Relaxed surfaces of SnCd30Se21S11 (Cm)

Miller indices refer to the conventional cell with roughly a = 16.9 Å, b = 16.9 Å, c = 12.0 Å, beta = 90.0°. A slab's termination, or an adsorbate's site, needn't be the most stable one. Unless it was free, the lattice is the bulk crystal's, which may come from another functional.

A (111) slab (60 Cd, 22 S, 42 Se and 2 Sn atoms), relaxed in r2SCAN+rVV10 with the first 60 atoms held:
126
Lattice="11.9628 0 0 -0.0125 16.9291 0 0 0 29.3782" pbc="T T F"
Cd 11.939 0.009 11.404
Cd 5.979 0.085 11.404
S 4.507 2.128 11.443
Sn 0.041 8.468 11.416
Se 4.516 10.579 11.415
Se 10.494 10.571 11.448
Cd 0.067 12.846 11.405
Se 4.47 14.844 11.412
S 10.47 14.833 11.388
S 10.478 2.11 11.488
Se 10.508 6.374 11.491
Cd 5.874 8.291 11.464
Cd 5.902 4.285 11.563
Cd 3.043 2.134 13.503
Cd 3.195 6.246 13.527
Cd 9.027 14.847 13.484
Se 1.481 0.014 13.563
Se 7.505 0.053 13.554
Cd 9.025 2.199 13.581
Se 1.464 4.248 13.62
S 7.497 4.238 13.596
Se 1.466 8.44 13.561
Se 7.442 8.413 13.602
Cd 3.051 10.667 13.569
Se 1.47 12.735 13.58
Se 7.457 12.731 13.577
Cd 8.957 6.294 13.722
Cd 8.912 10.569 13.682
Cd 3.106 14.836 13.686
Cd 11.941 0.096 15.728
Se 4.496 2.147 15.7
S 10.469 2.165 15.688
Cd 6.026 4.288 15.69
S 4.481 6.33 15.715
Cd 5.862 12.813 15.745
Se 10.504 14.815 15.658
Cd 5.887 16.803 15.656
Cd 11.925 4.232 15.756
S 10.455 6.309 15.757
Cd 5.972 8.392 15.795
Cd 11.904 8.379 15.81
Se 4.466 10.532 15.759
Se 10.49 10.569 15.761
Cd 0.124 12.687 15.867
Se 4.264 14.834 15.984
Cd 8.916 2.167 17.667
Cd 2.935 6.353 17.742
Cd 8.915 14.815 17.724
Se 7.457 0.032 17.814
Cd 2.904 2.165 17.801
S 1.469 4.261 17.787
S 7.523 4.273 17.767
Cd 8.953 6.365 17.82
S 1.481 8.445 17.81
S 7.489 8.425 17.83
Cd 8.951 10.499 17.906
Cd 2.885 10.613 17.902
Se 7.463 12.652 17.882
Se 1.709 12.917 17.868
Se 1.552 16.769 17.879
Se 10.411 6.309 6.945
Se 4.132 6.386 6.861
Se 10.369 2.102 7.04
Se 4.315 10.655 7.044
Se 4.385 2.094 7.084
S 10.493 10.615 7.132
S 10.428 14.822 7.18
S 4.478 14.855 7.205
Cd 5.407 8.361 7.663
Cd 11.565 8.462 7.694
Cd 11.579 12.735 7.749
Cd 5.658 0.022 7.814
Cd 11.719 4.188 7.762
Cd 5.386 4.412 7.757
Cd 5.586 12.741 7.799
Cd 11.609 16.919 7.758
Cd 8.96 6.335 9.097
Cd 8.927 10.61 9.069
Cd 2.934 10.606 9.25
Cd 8.999 14.846 9.245
Cd 2.959 14.867 9.19
Cd 9.044 2.093 9.3
Cd 2.978 2.179 9.294
Se 7.452 8.481 9.33
S 1.53 0.025 9.407
Se 7.464 4.21 9.418
Se 1.717 4.472 9.367
Se 1.595 8.259 9.434
S 1.524 12.741 9.358
S 7.57 12.729 9.354
S 7.561 16.927 9.423
Se 4.291 6.285 11.215
Cd 0.137 4.058 11.337
Cd 6.029 12.732 11.38
Se 4.443 14.795 19.593
S 10.54 6.368 19.819
Sn 0.015 0 19.857
Se 4.556 2.126 19.897
Se 10.528 2.142 19.873
Cd 6.128 4.26 19.917
Se 4.528 6.37 19.859
Cd 0.055 8.471 19.943
S 4.5 10.562 19.931
S 10.532 10.557 19.904
Cd 0.196 12.525 19.913
Se 10.511 14.806 19.934
Cd 0.162 4.388 19.951
Cd 6.054 8.553 19.968
Cd 5.912 12.713 20.087
Cd 5.986 16.8 20.081
Cd 2.663 14.618 21.348
Cd 2.598 2.233 21.526
Cd 8.709 6.431 21.49
Cd 8.657 10.636 21.523
Cd 8.548 2.069 21.622
Cd 2.622 6.39 21.59
Cd 2.646 10.579 21.574
Cd 8.483 14.787 21.632
Se 1.285 16.898 22.046
S 7.413 12.659 22.146
Se 7.447 4.295 22.201
Se 7.408 8.506 22.235
Se 1.293 4.277 22.311
Se 1.307 8.482 22.261
Se 1.317 12.673 22.317
Se 7.304 16.916 22.389

A (111) slab (60 Cd, 22 S, 42 Se and 2 Sn atoms), relaxed in r2SCAN+rVV10 with the first 63 atoms held:
126
Lattice="11.9628 0 0 -0.0125 16.9291 0 0 0 29.63" pbc="T T F"
Se 7.505 0.053 11.543
Cd 3.043 2.134 11.492
Cd 3.195 6.246 11.517
Cd 9.027 14.847 11.474
Se 1.481 0.014 11.553
Cd 9.025 2.199 11.57
Se 1.464 4.248 11.61
S 7.497 4.238 11.586
Se 1.466 8.44 11.55
Se 7.442 8.413 11.592
Cd 3.051 10.667 11.558
Se 1.47 12.735 11.57
Se 7.457 12.731 11.567
Cd 8.957 6.294 11.711
Cd 8.912 10.569 11.671
Cd 3.106 14.836 11.675
Se 10.504 14.815 13.647
Cd 5.887 16.803 13.646
Cd 11.941 0.096 13.718
Se 4.496 2.147 13.689
S 10.469 2.165 13.677
Cd 11.925 4.232 13.746
Cd 6.026 4.288 13.68
S 4.481 6.33 13.705
S 10.455 6.309 13.747
Se 4.466 10.532 13.748
Cd 5.862 12.813 13.735
Cd 5.972 8.392 13.784
Cd 11.904 8.379 13.799
Se 10.49 10.569 13.751
Cd 0.124 12.687 13.856
Se 4.264 14.834 13.974
Cd 8.916 2.167 15.656
Cd 2.935 6.353 15.731
Cd 8.915 14.815 15.714
Se 7.457 0.032 15.804
Cd 2.904 2.165 15.791
S 1.469 4.261 15.777
S 7.523 4.273 15.756
Cd 8.953 6.365 15.809
S 1.481 8.445 15.799
S 7.489 8.425 15.82
Cd 8.951 10.499 15.895
Cd 2.885 10.613 15.891
Se 7.463 12.652 15.871
Se 1.709 12.917 15.857
Se 1.552 16.769 15.869
Se 4.281 14.737 17.68
Cd 6.027 4.25 17.816
S 10.468 6.356 17.843
Cd 0.106 12.523 17.804
Se 4.513 2.101 17.87
Se 10.492 2.093 17.903
Cd 0.065 4.368 17.861
Se 4.468 6.367 17.868
Cd 5.964 8.537 17.86
Cd 11.924 8.461 17.86
S 4.492 10.58 17.899
S 10.463 10.561 17.943
Se 10.493 14.825 17.946
Cd 5.859 16.743 17.92
Sn 0.026 16.919 17.872
Cd 5.887 12.736 18.019
Se 1.564 4.334 7.032
Se 7.347 8.472 7.068
S 1.399 0.027 7.248
S 7.51 0.039 7.25
Se 7.418 4.152 7.201
S 7.518 12.742 7.24
S 1.355 12.787 7.175
Se 1.371 8.411 7.322
Cd 2.603 2.162 7.727
Cd 8.567 6.345 7.764
Cd 8.546 10.586 7.771
Cd 2.476 10.711 7.827
Cd 2.526 14.876 7.811
Cd 8.602 14.868 7.838
Cd 8.734 2.076 7.918
Cd 0.309 4.145 9.185
Se 4.299 6.262 9.209
Cd 0.006 0.075 9.321
Cd 6.029 0.126 9.286
Cd 5.93 8.241 9.32
Cd 6.048 12.71 9.283
Cd 0.088 12.852 9.325
S 4.515 2.129 9.437
Cd 5.952 4.27 9.42
Sn 0.055 8.429 9.387
Se 4.541 10.551 9.397
Se 4.535 14.855 9.442
S 10.522 14.864 9.434
Se 10.547 6.326 9.532
Se 10.536 10.571 9.525
S 10.578 2.198 9.57
Se 7.575 4.243 19.966
Se 1.507 4.251 20.043
Cd 9.153 6.384 20.048
Se 1.51 8.481 20.003
Se 7.556 8.488 19.964
S 7.515 12.686 20.012
Cd 3.191 14.706 20.006
Se 1.439 16.903 20.032
Se 7.48 16.894 20.04
Cd 3.109 2.156 20.082
Cd 3.147 10.581 20.066
Cd 9.062 10.655 20.095
Se 1.499 12.664 20.067
Cd 9.028 2.078 20.245
Cd 3.104 6.379 20.158
Cd 8.962 14.74 20.241
Cd 5.629 4.209 21.679
Cd 5.661 8.47 21.714
Cd 11.532 8.562 21.707
Cd 5.643 12.734 21.661
Cd 11.529 12.651 21.746
Cd 5.519 16.871 21.728
Cd 11.556 4.262 21.775
Cd 11.417 16.843 21.793
S 4.358 14.772 22.24
S 10.292 10.605 22.296
S 10.328 14.729 22.347
Se 4.315 2.1 22.407
Se 4.404 6.339 22.434
Se 10.302 6.404 22.411
Se 4.403 10.605 22.386
Se 10.336 2.109 22.514

A (11-1) slab (60 Cd, 22 S, 42 Se and 2 Sn atoms), relaxed in r2SCAN+rVV10 with the first 63 atoms held:
126
Lattice="11.9628 0 0 0.0175 16.9326 0 0 0 29.3666" pbc="T T F"
Se 4.294 0.234 11.43
Cd 8.972 14.668 11.443
Cd 3.21 14.863 11.394
Cd 8.928 2.2 11.506
Se 4.276 3.94 11.522
Se 10.517 4.266 11.502
Cd 3.119 6.238 11.521
Cd 9.039 6.44 11.531
Se 4.483 8.512 11.525
S 10.483 8.537 11.514
Cd 2.95 10.649 11.508
Cd 8.968 10.57 11.52
S 10.47 12.633 11.461
S 4.496 12.675 11.482
Se 10.523 16.9 11.519
Cd 5.889 16.93 13.437
Se 1.564 2.048 13.46
Cd 5.9 4.271 13.491
Cd 5.987 12.599 13.544
Cd 11.919 12.584 13.531
Sn 0.039 0.045 13.613
Se 1.481 6.364 13.627
Cd 11.939 8.523 13.619
S 1.496 10.584 13.6
S 7.504 10.563 13.58
Se 1.481 14.833 13.589
Se 7.457 14.791 13.562
Se 7.457 2.113 13.652
Cd 11.941 4.199 13.712
Se 7.505 6.374 13.666
Cd 5.979 8.524 13.695
Se 4.513 0.05 15.724
Se 10.492 0.017 15.716
Cd 3.043 6.428 15.747
S 10.478 8.443 15.72
S 4.507 8.487 15.738
Cd 8.966 10.491 15.655
Se 4.481 12.638 15.684
Se 10.505 12.635 15.721
Cd 8.927 14.715 15.718
Cd 2.904 2.129 15.785
Cd 8.916 2.264 15.787
Se 4.496 4.231 15.763
S 10.469 4.243 15.782
Cd 9.025 6.35 15.812
Cd 2.9 10.495 15.768
Cd 3.066 14.828 15.816
Cd 0.121 8.585 17.681
Cd 11.925 4.177 17.848
Se 7.478 10.518 17.807
Cd 0.139 12.533 17.839
Cd 6.027 0.107 17.872
S 1.469 2.146 17.881
S 7.523 2.167 17.892
Cd 6.026 4.243 17.905
Se 1.464 6.314 17.862
S 7.497 6.338 17.852
Cd 5.902 8.371 17.895
Se 1.485 14.82 17.884
Se 7.472 14.823 17.879
Cd 0.065 0.063 17.991
Cd 5.877 12.655 17.965
Se 1.724 10.533 18.073
Se 10.641 4.213 6.954
Se 4.603 8.502 7.038
Se 4.632 4.149 7.062
Se 10.557 8.519 7.093
Se 4.646 12.658 7.079
S 4.591 0.008 7.193
S 10.448 12.676 7.216
S 10.512 16.855 7.179
Cd 9.419 2.091 7.691
Cd 3.423 6.307 7.73
Cd 9.385 6.309 7.744
Cd 3.457 14.849 7.712
Cd 3.312 10.579 7.824
Cd 9.259 10.601 7.828
Cd 9.351 14.791 7.822
Cd 3.376 2.055 7.949
Cd 0.145 0.089 9.066
Cd 0.061 4.127 9.195
Cd 5.955 8.525 9.279
Cd 11.905 8.513 9.346
Cd 11.883 12.612 9.264
Cd 5.964 12.689 9.338
Se 7.457 2.057 9.371
Cd 5.822 4.193 9.413
Se 7.433 6.338 9.448
Se 1.466 6.374 9.432
Se 1.465 14.739 9.394
S 7.449 14.779 9.443
Cd 5.9 16.838 9.363
S 1.439 10.59 9.468
S 7.428 10.607 9.507
Se 1.562 2.095 9.751
S 10.349 4.235 19.856
Cd 3.217 6.414 19.855
Se 10.424 8.476 19.885
Se 10.454 12.73 19.91
Se 4.448 0.047 19.999
S 10.446 0.069 19.964
Cd 8.921 2.112 20.038
Cd 2.935 2.206 19.995
S 4.491 4.233 19.975
Cd 8.792 6.243 20.023
Se 4.339 8.712 19.976
Cd 8.774 10.71 20.092
Se 4.333 12.428 20.06
Cd 3.081 14.697 20.067
Cd 8.963 14.917 20.087
Cd 0.253 4.181 21.435
Sn 0.407 8.552 21.468
Cd 0.41 0.037 21.572
Cd 6.38 4.208 21.608
Cd 6.321 8.509 21.574
Cd 0.4 12.731 21.619
Cd 6.333 12.766 21.612
Cd 6.432 0.044 21.663
S 1.522 2.211 22.103
Se 1.509 6.41 22.146
S 7.608 2.156 22.177
Se 7.6 6.36 22.325
Se 1.655 14.849 22.34
Se 7.616 10.605 22.396
Se 7.681 14.848 22.377
Se 1.31 10.471 22.632

A (100) slab (60 Cd, 22 S, 42 Se and 2 Sn atoms), relaxed in r2SCAN+rVV10 with the first 63 atoms held:
126
Lattice="11.981 0 0 0 16.9073 0 0 0 29.5649" pbc="T T F"
Sn 0.025 0 11.435
Cd 5.942 0 11.545
S 4.527 2.096 11.509
Se 10.471 2.067 11.485
Cd 6.04 4.155 11.493
Cd 0.06 4.305 11.48
Se 4.54 6.315 11.484
Se 10.399 6.334 11.506
Cd 6.082 8.454 11.505
Se 4.54 10.592 11.484
Se 10.399 10.574 11.506
Cd 0.06 12.603 11.48
Cd 6.04 12.752 11.493
S 4.527 14.811 11.509
Se 10.471 14.84 11.485
Cd 0.042 8.454 11.651
Se 1.49 0 13.569
S 7.41 0 13.622
Cd 3.13 2.201 13.597
Se 1.515 4.226 13.637
S 7.472 4.207 13.601
Cd 2.928 6.486 13.582
S 7.499 8.454 13.587
Cd 2.928 10.421 13.582
Se 1.515 12.681 13.637
S 7.472 12.7 13.601
Cd 3.13 14.706 13.597
Cd 8.838 2.085 13.658
Cd 8.941 6.33 13.736
Cd 8.941 10.578 13.736
Cd 8.838 14.823 13.658
Se 1.302 8.454 13.911
Cd 5.992 0 15.744
S 4.549 2.084 15.685
Se 10.422 2.156 15.728
Cd 6.027 4.173 15.714
Cd 11.846 4.396 15.708
Se 4.504 6.32 15.731
Se 10.596 6.634 15.702
Cd 6.048 8.454 15.654
Se 10.596 10.274 15.702
Se 4.504 10.587 15.731
Cd 11.846 12.511 15.708
Cd 6.027 12.734 15.714
S 4.549 14.824 15.685
Se 10.422 14.751 15.728
Cd 11.891 0 15.804
Cd 8.94 6.278 17.613
Cd 8.94 10.629 17.613
Se 1.332 8.454 17.743
S 7.442 0 17.814
Cd 3.076 2.121 17.762
Se 1.518 4.237 17.787
S 7.454 4.233 17.839
Se 1.518 12.67 17.787
S 7.454 12.675 17.839
Cd 3.076 14.787 17.762
Se 1.513 0 17.862
Cd 8.857 2.108 17.853
Cd 3.032 6.383 17.918
Se 7.461 8.454 17.887
Cd 3.032 10.524 17.918
Cd 8.857 14.799 17.853
Se 10.619 1.836 7.033
Se 10.269 6.351 6.988
Se 10.269 10.557 6.988
Se 10.619 15.071 7.033
Se 4.36 2.16 7.125
Se 4.36 14.748 7.125
S 4.57 6.354 7.193
S 4.57 10.553 7.193
Cd 11.454 4.138 7.561
Cd 11.454 12.769 7.561
Cd 5.587 0 7.761
Cd 5.686 8.454 7.819
Cd 11.534 8.454 7.755
Cd 5.675 4.25 7.853
Cd 5.675 12.657 7.853
Cd 9.04 2.113 8.963
Cd 9.04 14.794 8.963
Cd 3.086 6.337 9.213
Cd 8.965 6.32 9.247
Cd 3.086 10.57 9.213
Cd 8.965 10.588 9.247
Se 1.347 0 9.309
Se 1.495 4.243 9.309
Se 1.495 12.664 9.309
Cd 3.025 2.095 9.387
Se 1.522 8.454 9.437
Cd 3.025 14.813 9.387
Se 7.526 0 9.475
S 7.579 4.167 9.474
S 7.564 8.454 9.453
S 7.579 12.741 9.474
Se 4.568 2.147 19.943
Se 10.483 6.319 19.949
Sn 0.002 8.454 19.906
Se 10.483 10.588 19.949
Se 4.568 14.761 19.943
Cd 6.117 0 20
Se 10.451 2.134 19.981
Cd 0.163 4.165 20.035
Cd 6.078 4.322 19.976
S 4.546 6.369 19.976
S 4.546 10.538 19.976
Cd 6.078 12.585 19.976
Cd 0.163 12.742 20.035
Se 10.451 14.774 19.981
Cd 0.039 0 20.095
Cd 6.008 8.454 20.076
Cd 2.637 2.091 21.646
Cd 2.687 6.223 21.566
Cd 2.687 10.685 21.566
Cd 2.637 14.817 21.646
Cd 8.479 2.126 21.662
Cd 8.488 6.378 21.655
Cd 8.488 10.529 21.655
Cd 8.479 14.782 21.662
Se 1.354 8.454 22.121
S 7.351 0 22.202
S 7.35 4.265 22.164
S 7.328 8.454 22.249
S 7.35 12.642 22.164
Se 1.348 0 22.384
Se 1.36 4.22 22.386
Se 1.36 12.687 22.386
